Relaxed structures from a DFT study of Te on Si's site at the extrinsic stacking fault on (111) in Si (Fd-3m)

They can include metastable forms, forms that only their symmetry keeps from distorting, and reference structures, such as a clean host or a free molecule. Many lattices were held, and may come from another functional. Learned potentials proposed many of the starting structures, and made any amorphous part.

A periodic cell with the fault and a point defect at one site (239 Si and 1 Te atoms), relaxed in r2SCAN:
240
Lattice="11.54 -6.6626 0 0 13.3252 0 0 0 31.4439" pbc="T T T"
Si 9.617 -3.334 2.338
Si 3.846 -0.001 2.338
Si 7.694 -0.002 2.338
Si 1.923 3.329 2.338
Si 5.77 3.329 2.339
Si 9.618 3.33 2.338
Si 0 6.662 2.339
Si 3.847 6.661 2.338
Si 7.695 6.661 2.338
Si 1.923 9.993 2.338
Si 5.771 9.992 2.339
Si 0 13.324 2.339
Si 5.77 -1.112 3.121
Si 9.617 -1.113 3.12
Si 0 2.219 3.123
Si 3.846 2.219 3.123
Si 7.694 2.22 3.12
Si 1.924 5.55 3.121
Si 5.771 5.551 3.12
Si 9.617 5.551 3.123
Si 0 8.883 3.124
Si 3.847 8.882 3.12
Si 7.695 8.881 3.124
Si 1.923 12.213 3.123
Si 5.769 -1.112 5.474
Si 9.617 -1.114 5.474
Si 0 2.219 5.478
Si 3.846 2.218 5.478
Si 7.694 2.22 5.474
Si 1.923 5.549 5.474
Si 5.771 5.551 5.474
Si 9.617 5.55 5.479
Si 0 8.883 5.478
Si 3.846 8.882 5.474
Si 7.694 8.881 5.478
Si 1.923 12.213 5.478
Si 7.692 -2.222 6.256
Si 1.921 1.107 6.264
Si 5.772 1.11 6.256
Si 9.617 1.106 6.256
Si 0 4.44 6.26
Si 3.849 4.441 6.256
Si 7.693 4.44 6.26
Si 1.923 7.769 6.256
Si 5.768 7.772 6.257
Si 9.619 7.77 6.265
Si 0 11.105 6.265
Si 3.847 11.102 6.26
Si 7.688 -2.22 8.609
Si 1.92 1.107 8.62
Si 5.774 1.11 8.609
Si 9.615 1.102 8.609
Si -0.001 4.44 8.614
Si 3.851 4.442 8.609
Si 7.692 4.439 8.614
Si 1.923 7.765 8.609
Si 5.764 7.773 8.61
Si 9.618 7.769 8.621
Si -0.001 11.105 8.621
Si 3.846 11.101 8.614
Si 9.609 -3.331 9.389
Si 3.852 0.001 9.388
Si 7.692 -0.002 9.398
Si 1.929 3.332 9.388
Si 5.769 3.329 9.399
Si 9.616 3.322 9.388
Si -0.001 6.66 9.399
Si 3.846 6.659 9.398
Si 7.687 6.664 9.388
Si 1.922 9.984 9.389
Si 5.769 9.992 9.399
Si 0 13.323 9.418
Si 9.599 -3.322 11.739
Si 3.861 0.003 11.737
Si 1.935 3.339 11.737
Si 9.612 3.309 11.738
Si 7.674 6.666 11.738
Si 1.924 9.971 11.739
Si 7.691 -0.003 11.752
Si 11.537 -0.009 11.754
Si 5.772 3.33 11.755
Si 3.845 6.659 11.752
Si 11.539 6.66 11.793
Si 5.763 9.993 11.754
Si 11.536 -4.404 12.5
Si 5.768 -1.114 12.54
Si 9.613 -1.111 12.54
Si 3.846 2.218 12.534
Si 7.691 2.215 12.54
Si 11.536 2.213 12.534
Si 1.921 5.549 12.54
Si 5.765 5.55 12.54
Si 9.581 5.529 12.499
Si 3.846 8.877 12.54
Si 7.687 8.88 12.534
Si 1.956 12.19 12.5
Si 11.533 -4.123 14.82
Si 9.349 5.395 14.824
Si 2.197 12.046 14.82
Si 5.788 -1.118 14.91
Si 9.608 -1.088 14.907
Si 3.851 2.221 14.905
Si 7.677 2.202 14.908
Si 11.536 2.205 14.905
Si 5.748 5.544 14.908
Si 1.928 5.569 14.91
Si 3.864 8.861 14.907
Si 7.68 8.884 14.905
Si 9.566 -3.285 15.716
Te 0.004 0 15.672
Si 3.905 0.013 15.716
Si 7.693 0 15.703
Si 11.537 -0.012 15.702
Si 5.774 3.332 15.7
Si 9.599 3.267 15.717
Si 1.965 3.373 15.716
Si 3.848 6.659 15.703
Si 7.631 6.677 15.717
Si 1.94 9.924 15.716
Si 5.76 9.994 15.702
Si 5.776 -3.336 18.054
Si 9.617 -3.317 18.064
Si 3.86 -0.009 18.065
Si 7.694 -0.001 18.055
Si 1.924 3.344 18.065
Si 5.766 3.327 18.054
Si 9.605 3.322 18.065
Si 0.001 6.667 18.054
Si 3.848 6.66 18.055
Si 7.682 6.654 18.065
Si 1.937 9.984 18.064
Si 0.002 -0.001 18.298
Si 9.58 -5.53 18.869
Si 3.856 -2.227 18.851
Si 7.69 -2.216 18.851
Si 1.964 1.132 18.87
Si 5.778 1.111 18.851
Si 9.615 1.103 18.851
Si 0.002 4.45 18.851
Si 3.853 4.446 18.851
Si 7.687 4.436 18.851
Si 1.928 7.764 18.851
Si 5.765 7.772 18.851
Si 0.002 11.058 18.869
Si 9.609 -5.547 21.242
Si 3.849 -2.222 21.225
Si 7.693 -2.219 21.224
Si 1.936 1.116 21.242
Si 5.775 1.111 21.224
Si 9.619 1.107 21.224
Si 0.002 4.441 21.225
Si 3.851 4.443 21.224
Si 7.695 4.441 21.225
Si 1.926 7.769 21.224
Si 5.77 7.773 21.224
Si 0.003 11.092 21.242
Si 5.772 -3.332 22.013
Si 9.616 -3.324 22.018
Si 0.003 -0.001 22.006
Si 3.857 -0.003 22.018
Si 7.696 -0.001 22.013
Si 1.928 3.338 22.018
Si 5.772 3.331 22.013
Si 9.614 3.325 22.018
Si 0.002 6.662 22.013
Si 3.849 6.662 22.013
Si 7.688 6.66 22.018
Si 1.931 9.987 22.018
Si 5.772 -3.332 24.367
Si 9.618 -3.33 24.37
Si 0.002 -0.001 24.364
Si 3.85 -0.002 24.37
Si 7.695 -0.001 24.367
Si 1.925 3.333 24.37
Si 5.772 3.33 24.366
Si 9.617 3.329 24.37
Si 0.002 6.661 24.367
Si 3.848 6.662 24.367
Si 7.693 6.661 24.37
Si 1.927 9.992 24.37
Si 1.925 -1.112 25.149
Si 0.002 2.22 25.149
Si 9.618 5.551 25.149
Si 7.695 -4.442 25.15
Si 5.773 -1.112 25.152
Si 9.619 -1.11 25.152
Si 3.849 2.22 25.15
Si 7.694 2.219 25.152
Si 1.925 5.553 25.152
Si 5.77 5.55 25.152
Si 0.002 8.882 25.15
Si 3.85 8.882 25.152
Si 7.695 -4.443 27.505
Si 1.924 -1.112 27.504
Si 5.772 -1.112 27.506
Si 9.618 -1.111 27.506
Si 0.001 2.219 27.504
Si 3.848 2.22 27.505
Si 7.694 2.219 27.506
Si 1.925 5.552 27.506
Si 5.771 5.55 27.506
Si 9.618 5.551 27.504
Si 0.001 8.882 27.505
Si 3.848 8.882 27.506
Si 9.618 -5.554 28.288
Si 3.848 -2.222 28.289
Si 7.695 -2.223 28.29
Si 1.924 1.109 28.288
Si 5.771 1.109 28.29
Si 9.618 1.11 28.29
Si 0.001 4.441 28.289
Si 3.848 4.44 28.29
Si 7.695 4.44 28.289
Si 1.924 7.772 28.29
Si 5.772 7.772 28.29
Si 0.001 11.103 28.288
Si 9.618 -5.554 30.643
Si 3.848 -2.222 30.644
Si 7.695 -2.223 30.644
Si 1.924 1.109 30.643
Si 5.77 1.109 30.644
Si 9.618 1.11 30.644
Si 0.001 4.441 30.644
Si 3.847 4.44 30.644
Si 7.694 4.44 30.644
Si 1.924 7.772 30.644
Si 5.772 7.772 30.644
Si 0.001 11.103 30.643
Si 5.771 -3.333 31.428
Si 9.618 -3.333 31.427
Si 0.001 -0.001 31.428
Si 3.847 -0.001 31.427
Si 7.694 -0.001 31.427
Si 1.924 3.33 31.427
Si 5.771 3.33 31.428
Si 9.618 3.331 31.427
Si 0.001 6.662 31.428
Si 3.848 6.661 31.427
Si 7.695 6.661 31.427
Si 1.924 9.993 31.427

A periodic cell with the fault and a point defect at one site (239 Si and 1 Te atoms), relaxed in r2SCAN:
240
Lattice="11.54 -6.6626 0 0 13.3252 0 0 0 31.4439" pbc="T T T"
Si 9.616 -3.332 2.341
Si 0.001 0 2.34
Si 3.846 -0.001 2.34
Si 7.692 0 2.34
Si 1.923 3.33 2.34
Si 5.77 3.33 2.341
Si 9.617 3.33 2.341
Si 0 6.662 2.341
Si 3.847 6.66 2.34
Si 7.693 6.661 2.341
Si 1.923 9.993 2.341
Si 5.77 9.993 2.341
Si 7.694 -4.443 3.126
Si 1.924 -1.111 3.124
Si 5.77 -1.111 3.124
Si 9.616 -1.111 3.123
Si 0 2.22 3.124
Si 3.847 2.22 3.126
Si 7.693 2.22 3.124
Si 1.924 5.551 3.124
Si 5.77 5.551 3.124
Si 9.618 5.552 3.124
Si 0 8.883 3.126
Si 3.847 8.881 3.123
Si 7.694 -4.443 5.481
Si 1.924 -1.112 5.479
Si 5.77 -1.112 5.479
Si 9.615 -1.111 5.478
Si 0 2.22 5.479
Si 3.847 2.22 5.482
Si 7.694 2.22 5.479
Si 1.924 5.551 5.479
Si 5.771 5.551 5.479
Si 9.62 5.552 5.478
Si 0.001 8.883 5.481
Si 3.847 8.88 5.478
Si 9.618 -5.553 6.264
Si 7.693 -2.222 6.264
Si 11.538 -2.221 6.259
Si 1.923 1.109 6.265
Si 5.771 1.109 6.264
Si 9.616 1.11 6.264
Si 3.847 4.441 6.264
Si 7.696 4.442 6.258
Si 1.924 7.771 6.264
Si 5.77 7.771 6.264
Si 0.002 11.104 6.264
Si 3.847 11.101 6.259
Si 9.617 -5.552 8.619
Si 7.692 -2.223 8.618
Si 11.53 -2.216 8.612
Si 1.92 1.107 8.622
Si 5.773 1.107 8.621
Si 9.616 1.11 8.618
Si 3.847 4.444 8.621
Si 7.703 4.446 8.61
Si 1.922 7.771 8.618
Si 5.77 7.77 8.618
Si 0.002 11.103 8.619
Si 3.847 11.091 8.612
Si 9.613 -3.332 9.401
Si 3.847 -0.01 9.386
Si 7.695 -0.003 9.405
Si 11.538 0.001 9.399
Si 1.916 3.334 9.386
Si 5.777 3.334 9.386
Si 9.62 3.331 9.398
Si 3.846 6.664 9.405
Si 7.695 6.663 9.399
Si 11.537 6.659 9.406
Si 1.922 9.989 9.401
Si 5.771 9.989 9.399
Si 3.846 -0.052 11.741
Si 1.878 3.355 11.741
Si 5.811 3.354 11.741
Si 9.606 -3.33 11.755
Si 7.696 -0.005 11.76
Si 11.528 0.005 11.751
Si 9.622 3.333 11.751
Si 3.844 6.665 11.76
Si 7.698 6.665 11.751
Si 11.533 6.658 11.761
Si 1.92 9.982 11.755
Si 5.769 9.98 11.751
Si 3.844 2.218 12.295
Si 11.522 -4.444 12.538
Si 5.774 -1.13 12.538
Si 9.619 -1.114 12.548
Si 7.708 2.218 12.538
Si 11.533 2.218 12.547
Si 9.609 5.547 12.548
Si 1.909 5.564 12.538
Si 5.776 5.564 12.538
Si 3.846 8.885 12.548
Si 7.688 8.877 12.547
Si 1.914 12.199 12.538
Si 11.474 -4.461 14.902
Si 5.814 -1.163 14.903
Si 9.624 -1.116 14.917
Te 3.83 2.211 14.942
Si 7.754 2.199 14.902
Si 11.531 2.22 14.916
Si 9.604 5.544 14.919
Si 1.9 5.616 14.902
Si 5.782 5.615 14.902
Si 3.846 8.892 14.917
Si 7.688 8.875 14.916
Si 1.874 12.167 14.902
Si 9.591 -3.328 15.712
Si 7.704 -0.009 15.713
Si 11.517 0.018 15.714
Si 9.635 3.335 15.715
Si 3.844 6.676 15.713
Si 7.705 6.676 15.715
Si 11.527 6.655 15.712
Si 1.914 9.969 15.712
Si 5.774 9.964 15.714
Si 3.847 -0.305 15.785
Si 1.659 3.484 15.785
Si 6.016 3.473 15.776
Si 9.611 -3.335 18.063
Si 3.846 -0.021 18.106
Si 7.702 -0.007 18.064
Si 11.538 0.002 18.064
Si 1.904 3.342 18.106
Si 5.783 3.339 18.101
Si 9.618 3.329 18.064
Si 3.845 6.674 18.064
Si 7.692 6.665 18.064
Si 11.53 6.657 18.063
Si 1.918 9.991 18.063
Si 5.771 9.991 18.064
Si 1.915 1.106 18.844
Si 5.779 1.105 18.844
Si 3.845 4.452 18.844
Si 7.692 -2.225 18.853
Si 11.519 -2.211 18.867
Si 9.619 1.112 18.853
Si 11.539 4.439 18.853
Si 7.709 4.451 18.865
Si 1.918 7.774 18.853
Si 5.773 7.774 18.853
Si 9.613 7.773 18.853
Si 3.845 11.082 18.867
Si 9.616 -5.551 21.226
Si 7.69 -2.222 21.226
Si 11.532 -2.216 21.237
Si 1.923 1.111 21.221
Si 5.769 1.11 21.221
Si 9.616 1.112 21.226
Si 3.845 4.442 21.221
Si 7.699 4.446 21.237
Si 1.92 7.772 21.226
Si 5.771 7.772 21.226
Si 0 11.104 21.226
Si 3.846 11.096 21.237
Si 11.538 -6.663 22.01
Si 9.61 -3.332 22.017
Si 3.846 -0.002 22.009
Si 7.692 -0.001 22.01
Si 11.537 0.004 22.019
Si 1.921 3.332 22.009
Si 5.77 3.332 22.007
Si 9.62 3.331 22.018
Si 3.845 6.663 22.009
Si 7.694 6.667 22.018
Si 1.919 9.99 22.017
Si 5.772 9.99 22.019
Si 9.613 -3.331 24.369
Si 0 0 24.365
Si 3.845 0 24.364
Si 7.69 0.001 24.364
Si 11.538 0.002 24.37
Si 1.922 3.331 24.364
Si 5.767 3.33 24.363
Si 9.617 3.331 24.37
Si 3.845 6.661 24.364
Si 7.693 6.664 24.37
Si 1.921 9.991 24.369
Si 5.77 9.992 24.371
Si 11.538 -4.442 25.149
Si 5.768 -1.111 25.149
Si 3.845 2.22 25.148
Si 7.692 2.221 25.148
Si 1.922 5.552 25.149
Si 5.769 5.551 25.148
Si 1.922 12.214 25.149
Si 7.692 -4.442 25.156
Si 9.614 -1.11 25.15
Si 11.539 2.221 25.156
Si 9.616 5.553 25.151
Si 3.845 8.881 25.15
Si 11.538 -4.442 27.505
Si 5.767 -1.111 27.505
Si 9.613 -1.11 27.506
Si 3.844 2.22 27.504
Si 7.691 2.22 27.504
Si 11.538 2.22 27.51
Si 1.922 5.55 27.505
Si 5.768 5.55 27.504
Si 9.616 5.552 27.506
Si 3.845 8.881 27.506
Si 7.692 8.883 27.51
Si 1.922 12.214 27.505
Si 9.616 -5.553 28.291
Si 7.691 -2.221 28.291
Si 11.537 -2.221 28.289
Si 1.922 1.11 28.288
Si 5.768 1.11 28.289
Si 9.614 1.11 28.29
Si 3.845 4.44 28.289
Si 7.692 4.441 28.289
Si 1.922 7.771 28.291
Si 5.768 7.771 28.29
Si -0.001 11.104 28.291
Si 3.845 11.103 28.289
Si 9.617 -5.553 30.646
Si 7.692 -2.221 30.645
Si 11.539 -2.221 30.645
Si 1.923 1.11 30.644
Si 5.769 1.11 30.644
Si 9.615 1.11 30.645
Si 3.846 4.44 30.644
Si 7.693 4.441 30.644
Si 1.923 7.771 30.645
Si 5.769 7.771 30.645
Si 0 11.104 30.646
Si 3.846 11.103 30.644
Si 9.616 -3.332 31.43
Si 0 0 31.429
Si 3.846 -0.001 31.429
Si 7.692 0 31.429
Si 1.923 3.331 31.429
Si 5.77 3.331 31.429
Si 9.616 3.331 31.429
Si -0.001 6.662 31.43
Si 3.846 6.661 31.429
Si 7.693 6.662 31.429
Si 1.923 9.993 31.429
Si 5.769 9.993 31.429

A periodic cell with the fault and a point defect at one site (239 Si and 1 Te atoms), relaxed in r2SCAN:
240
Lattice="11.54 -6.6626 0 0 13.3252 0 0 0 31.4439" pbc="T T T"
Si 9.616 -3.332 2.337
Si 0 0 2.334
Si 3.845 0 2.338
Si 7.69 0 2.332
Si 1.923 3.33 2.338
Si 5.768 3.33 2.338
Si 9.615 3.33 2.337
Si -0.001 6.661 2.338
Si 3.846 6.659 2.332
Si 7.692 6.662 2.337
Si 1.922 9.993 2.337
Si 5.769 9.993 2.337
Si 7.692 -4.443 3.121
Si 1.922 -1.11 3.121
Si 5.769 -1.11 3.121
Si 9.612 -1.11 3.116
Si 0 2.219 3.121
Si 3.846 2.22 3.125
Si 7.691 2.219 3.12
Si 1.923 5.551 3.121
Si 5.768 5.551 3.12
Si 9.618 5.553 3.117
Si -0.001 8.883 3.121
Si 3.845 8.879 3.116
Si 11.538 -4.443 5.476
Si 5.769 -1.112 5.476
Si 9.608 -1.108 5.468
Si 3.845 2.22 5.483
Si 7.692 2.219 5.475
Si 1.922 5.552 5.476
Si 5.768 5.552 5.475
Si 9.621 5.555 5.47
Si -0.001 8.883 5.476
Si 3.845 8.874 5.468
Si 7.692 8.883 5.476
Si 1.921 12.213 5.476
Si 11.531 -2.218 6.245
Si 7.697 4.444 6.247
Si 3.845 11.095 6.245
Si 9.616 -5.553 6.259
Si 7.691 -2.222 6.259
Si 1.922 1.109 6.264
Si 5.769 1.109 6.262
Si 9.615 1.11 6.258
Si 3.845 4.441 6.262
Si 1.921 7.772 6.259
Si 5.769 7.772 6.258
Si -0.001 11.103 6.259
Si 7.69 -2.226 8.614
Si 11.517 -2.213 8.599
Si 1.912 1.104 8.622
Si 5.776 1.103 8.62
Si 9.617 1.11 8.613
Si 7.708 4.45 8.6
Si 11.536 4.437 8.614
Si 3.843 4.45 8.62
Si 1.917 7.773 8.614
Si 5.77 7.773 8.613
Si 9.611 7.772 8.614
Si 3.843 11.08 8.599
Si 9.611 -3.335 9.4
Si 3.844 -0.024 9.354
Si 7.7 -0.008 9.4
Si 11.536 0 9.398
Si 1.902 3.341 9.355
Si 5.781 3.338 9.358
Si 9.616 3.328 9.398
Si 3.843 6.672 9.4
Si 7.69 6.663 9.398
Si 11.528 6.655 9.402
Si 1.917 9.99 9.4
Si 5.769 9.99 9.398
Si 3.847 -0.309 11.675
Si 11.516 0.017 11.75
Si 9.633 3.334 11.75
Si 1.658 3.484 11.676
Si 6.018 3.474 11.682
Si 7.704 6.675 11.75
Si 5.773 9.964 11.75
Si 9.591 -3.328 11.753
Si 7.703 -0.01 11.752
Si 3.843 6.675 11.752
Si 11.526 6.654 11.754
Si 1.913 9.969 11.753
Si 9.622 -1.117 12.547
Te 3.832 2.213 12.523
Si 11.531 2.218 12.549
Si 9.603 5.544 12.545
Si 3.844 8.891 12.547
Si 7.687 8.876 12.549
Si 11.475 -4.463 12.562
Si 5.814 -1.163 12.562
Si 7.751 2.198 12.562
Si 1.9 5.616 12.562
Si 5.78 5.613 12.562
Si 1.873 12.168 12.562
Si 11.52 -4.446 14.927
Si 5.773 -1.129 14.928
Si 9.617 -1.114 14.917
Si 7.705 2.216 14.928
Si 11.533 2.217 14.918
Si 9.607 5.546 14.916
Si 1.909 5.563 14.928
Si 5.773 5.564 14.928
Si 3.844 8.884 14.917
Si 7.687 8.878 14.918
Si 1.91 12.199 14.927
Si 3.841 2.218 15.166
Si 9.604 -3.33 15.712
Si 3.843 -0.053 15.725
Si 7.694 -0.006 15.706
Si 11.527 0.004 15.715
Si 9.62 3.332 15.714
Si 1.876 3.353 15.725
Si 5.809 3.353 15.725
Si 3.842 6.665 15.706
Si 7.697 6.665 15.714
Si 11.531 6.657 15.706
Si 1.918 9.981 15.712
Si 5.767 9.98 15.715
Si 9.613 -3.332 18.064
Si 3.846 -0.009 18.078
Si 7.695 -0.003 18.06
Si 11.537 0.002 18.065
Si 1.916 3.335 18.078
Si 5.777 3.335 18.079
Si 9.619 3.331 18.065
Si 3.845 6.665 18.06
Si 7.695 6.664 18.065
Si 11.536 6.66 18.059
Si 1.921 9.99 18.064
Si 5.77 9.989 18.065
Si 9.616 -5.552 18.85
Si 7.691 -2.223 18.85
Si 1.92 1.108 18.846
Si 5.773 1.108 18.847
Si 3.846 4.445 18.847
Si 1.921 7.771 18.85
Si 5.77 7.771 18.85
Si 0.001 11.103 18.85
Si 11.529 -2.216 18.856
Si 9.615 1.111 18.85
Si 7.703 4.447 18.857
Si 3.846 11.091 18.855
Si 9.617 -5.552 21.223
Si 7.693 -2.222 21.223
Si 11.538 -2.22 21.226
Si 1.923 1.11 21.22
Si 5.771 1.11 21.221
Si 9.616 1.11 21.223
Si 3.847 4.442 21.221
Si 7.696 4.443 21.227
Si 1.923 7.772 21.223
Si 5.77 7.772 21.223
Si 0.001 11.104 21.223
Si 3.847 11.101 21.226
Si 5.771 -3.333 22.011
Si 9.616 -3.332 22.011
Si 0 -0.001 22.01
Si 3.847 -0.001 22.008
Si 7.694 -0.001 22.01
Si 1.924 3.331 22.008
Si 5.77 3.331 22.009
Si 9.618 3.331 22.012
Si 0 6.663 22.011
Si 3.847 6.662 22.01
Si 7.694 6.663 22.012
Si 1.923 9.992 22.011
Si 5.77 -3.332 24.364
Si 9.616 -3.332 24.364
Si 0 0 24.363
Si 3.847 0 24.362
Si 7.693 0 24.363
Si 1.924 3.331 24.362
Si 5.77 3.331 24.362
Si 9.617 3.331 24.365
Si 0 6.663 24.365
Si 3.847 6.662 24.363
Si 7.694 6.663 24.365
Si 1.923 9.993 24.364
Si 7.694 -4.442 25.148
Si 1.924 -1.111 25.146
Si 5.77 -1.111 25.146
Si 9.617 -1.111 25.147
Si 0 2.221 25.147
Si 3.847 2.22 25.146
Si 7.693 2.221 25.147
Si 1.923 5.551 25.146
Si 5.77 5.552 25.147
Si 9.617 5.552 25.147
Si 0 8.883 25.148
Si 3.847 8.883 25.147
Si 7.693 -4.442 27.502
Si 1.924 -1.111 27.502
Si 5.769 -1.111 27.501
Si 9.616 -1.111 27.502
Si 0 2.221 27.502
Si 3.846 2.22 27.5
Si 7.693 2.22 27.502
Si 1.923 5.551 27.502
Si 5.77 5.551 27.502
Si 9.616 5.552 27.502
Si 0 8.883 27.502
Si 3.846 8.883 27.502
Si 9.617 -5.553 28.286
Si 3.847 -2.222 28.286
Si 7.693 -2.222 28.286
Si 1.923 1.11 28.285
Si 5.769 1.11 28.285
Si 9.617 1.11 28.285
Si 0 4.441 28.286
Si 3.846 4.441 28.285
Si 7.693 4.441 28.286
Si 1.923 7.772 28.286
Si 5.77 7.772 28.285
Si 0 11.104 28.286
Si 9.616 -5.553 30.64
Si 3.847 -2.221 30.641
Si 7.693 -2.221 30.641
Si 1.924 1.11 30.64
Si 5.769 1.11 30.639
Si 9.617 1.11 30.64
Si 0 4.441 30.641
Si 3.846 4.44 30.639
Si 7.693 4.441 30.641
Si 1.923 7.772 30.641
Si 5.77 7.773 30.64
Si 0 11.104 30.64
Si 5.77 -3.332 31.426
Si 9.617 -3.332 31.425
Si 0 0 31.423
Si 3.846 0 31.426
Si 7.692 0 31.422
Si 1.924 3.33 31.426
Si 5.769 3.33 31.426
Si 9.617 3.331 31.425
Si 0 6.662 31.426
Si 3.847 6.661 31.422
Si 7.693 6.662 31.425
Si 1.923 9.994 31.425
